Relaxed point defects in InPCdSe (Pmn21)

Each is one defect in a periodic cell, named by the atoms that it adds and removes. Nearby atoms may have rearranged, and its site needn't be the most stable one. Unless it was free, the lattice is the bulk crystal's, which may come from another functional.

Se in place of one P atom (Cd24In24P23Se25, charge +1), relaxed in r2SCAN:
96
Lattice="0 8.548 -12.0672 0 -8.548 -12.0672 -12.6631 8.548 0" pbc="T T T"
P -2.114 1.036 -22.738
Cd -2.13 3.047 -21.211
Cd -6.328 3.069 -21.219
In -10.555 7.609 -21.14
P 0 -1.031 -19.72
P -8.45 7.517 -19.712
Se -8.435 3.189 -19.571
Se -4.225 3.18 -19.568
Se 0.001 3.169 -19.591
Cd -0.002 -3.045 -18.189
Cd -8.446 5.492 -18.194
Cd -4.246 5.471 -18.198
In -4.218 0.946 -18.119
In -12.661 9.482 -18.113
In -8.443 9.494 -18.118
P -6.327 1.041 -16.696
P -2.109 1.043 -16.699
P -10.551 9.591 -16.698
Se -2.111 -3.177 -16.554
Se -10.555 5.371 -16.555
Se -6.34 5.372 -16.549
Se -2.139 5.382 -16.546
Cd -10.541 3.082 -15.166
Cd -6.332 3.068 -15.18
Cd -2.115 3.061 -15.175
Cd -10.547 11.609 -15.174
In -6.33 -0.94 -15.106
In -2.114 -0.939 -15.11
In -10.551 7.608 -15.111
In -6.335 7.608 -15.106
In -2.113 7.613 -15.085
P -8.437 -1.033 -13.681
P -4.218 -1.033 -13.683
P -0.001 -1.032 -13.692
P -8.446 7.515 -13.683
P -4.228 7.515 -13.681
Se 0.001 -5.368 -13.538
Se -8.435 3.181 -13.529
Se -4.222 3.192 -13.537
Se 0 3.188 -13.538
Se -8.439 11.742 -13.537
Cd -4.231 -3.063 -12.171
Cd 0 -3.058 -12.187
Cd -8.432 5.485 -12.171
Cd -4.225 5.491 -12.161
Cd 0.001 5.49 -12.163
Cd -8.438 14.04 -12.16
In -0.001 -7.598 -12.085
In -8.438 0.944 -12.088
In 0 0.944 -12.113
In -4.234 0.955 -12.106
In -8.429 9.505 -12.108
In -4.227 9.491 -12.087
P -10.551 1.035 -10.671
P -6.329 1.041 -10.664
P -2.108 1.064 -10.681
P -10.555 9.613 -10.681
P -6.336 9.59 -10.664
Se -6.327 -3.175 -10.518
Se -2.102 -3.19 -10.524
Se -10.561 5.358 -10.524
Se -6.335 5.373 -10.518
Se -2.11 5.375 -10.524
Se -10.553 13.923 -10.523
In -2.258 -0.943 -9.172
Cd -6.334 3.069 -9.152
In -10.406 7.605 -9.173
In -6.355 -0.94 -9.078
Cd -10.532 3.046 -9.144
Cd -2.131 3.084 -9.15
In -6.307 7.608 -9.079
In -2.109 7.609 -9.074
Cd -10.53 11.632 -9.15
P -4.247 -1.034 -7.631
Se -0.001 -1.024 -7.647
P -8.415 7.512 -7.632
P -4.213 7.517 -7.645
Se -8.437 3.179 -7.502
Se -4.227 3.19 -7.504
Se 0.001 3.195 -7.522
In -4.238 0.967 -6.06
Cd -8.419 5.47 -6.131
Cd -4.22 5.493 -6.126
In -8.424 9.513 -6.062
Cd -0.002 -3.206 -6.023
In -12.661 9.641 -5.948
P -6.335 1.041 -4.628
P -2.135 1.043 -4.619
P -10.525 9.591 -4.618
Se -10.527 5.381 -4.48
Se -6.325 5.372 -4.481
Cd -6.329 3.069 -3.112
Cd -2.12 3.082 -3.099
In -10.552 7.612 -3.019
P 0 -1.029 -1.612
Se -4.226 3.18 -1.461

P in place of one Se atom (Cd24In24P25Se23, charge -1), relaxed in r2SCAN:
96
Lattice="0 8.548 -12.0672 0 -8.548 -12.0672 -12.6631 8.548 0" pbc="T T T"
P -2.117 1.053 -22.717
Se -6.335 5.361 -22.582
Cd -6.323 3.053 -21.206
Cd -1.964 3.042 -21.106
In -10.567 7.617 -21.13
P 0.001 -1.015 -19.691
P -8.444 7.514 -19.708
Se -8.445 3.171 -19.566
Se -4.225 3.166 -19.577
P -12.66 11.728 -19.571
Cd -0.001 -3.049 -18.2
Cd -8.445 5.482 -18.195
Cd -4.206 5.459 -18.194
In -12.661 9.635 -18.204
In -4.205 0.951 -18.108
In -8.452 9.5 -18.109
P -6.331 1.025 -16.696
P -2.091 1.023 -16.699
P -10.568 9.573 -16.7
Se -6.331 5.361 -16.553
Se -2.098 5.371 -16.55
Se -2.109 -3.188 -16.546
Se -10.555 5.36 -16.547
Cd -10.552 3.056 -15.174
Cd -6.326 3.055 -15.179
Cd -2.114 3.058 -15.195
Cd -10.545 11.607 -15.196
In -6.332 -0.951 -15.101
In -2.104 -0.941 -15.106
In -10.558 7.608 -15.107
In -6.33 7.597 -15.101
In -2.107 7.587 -15.103
P -8.441 -1.04 -13.677
P -4.22 -1.047 -13.681
P -12.662 7.495 -13.671
P -8.442 7.501 -13.681
P -4.221 7.508 -13.677
Se 0.001 -5.375 -13.53
Se -8.434 3.17 -13.533
Se -4.219 3.17 -13.526
Se -12.662 11.719 -13.538
Se -8.441 11.718 -13.526
Cd -4.213 -3.07 -12.154
Cd -8.448 5.478 -12.154
Cd -4.217 5.48 -12.158
Cd 0.001 5.475 -12.161
Cd -8.445 14.028 -12.158
In -0.001 -7.612 -12.063
Cd 0 -3.073 -12.133
In -8.451 0.934 -12.075
In -4.217 0.929 -12.082
In -0.001 0.936 -12.087
In -8.447 9.476 -12.082
In -4.212 9.482 -12.075
P -6.328 1.026 -10.664
P -2.107 1.023 -10.655
P -10.547 1.053 -10.65
P -10.557 9.571 -10.655
P -6.335 9.575 -10.663
Se -2.123 -3.204 -10.509
Se -10.538 5.344 -10.51
Se -6.326 5.361 -10.515
Se -2.108 5.366 -10.511
Se -10.553 13.915 -10.511
In -6.333 -0.95 -9.062
In -2.097 -0.969 -9.067
Cd -6.336 3.053 -9.141
Cd -2.103 3.057 -9.142
In -10.564 7.578 -9.067
In -6.328 7.598 -9.061
In -2.095 7.616 -9.064
Cd -10.557 11.605 -9.143
Cd -10.693 3.044 -9.039
P 0.001 -1.068 -7.626
P -4.219 -1.05 -7.643
P -8.443 7.499 -7.642
P -4.217 7.514 -7.641
Se -8.434 3.167 -7.51
Se -4.215 3.171 -7.498
Se -12.661 11.723 -7.488
Cd -0.002 -3.219 -6.223
In -4.216 0.931 -6.05
Cd -8.458 5.459 -6.126
Cd -4.219 5.482 -6.128
In -12.66 9.469 -6.058
In -8.443 9.48 -6.05
P -6.328 1.025 -4.629
P -2.105 1.027 -4.625
P -10.553 9.577 -4.624
Se -10.566 5.372 -4.483
Se -6.332 5.362 -4.485
Cd -6.333 3.055 -3.111
Cd -2.108 3.055 -3.108
In -10.555 7.588 -3.036
P 0.001 -1.036 -1.603
Se -4.226 3.17 -1.465
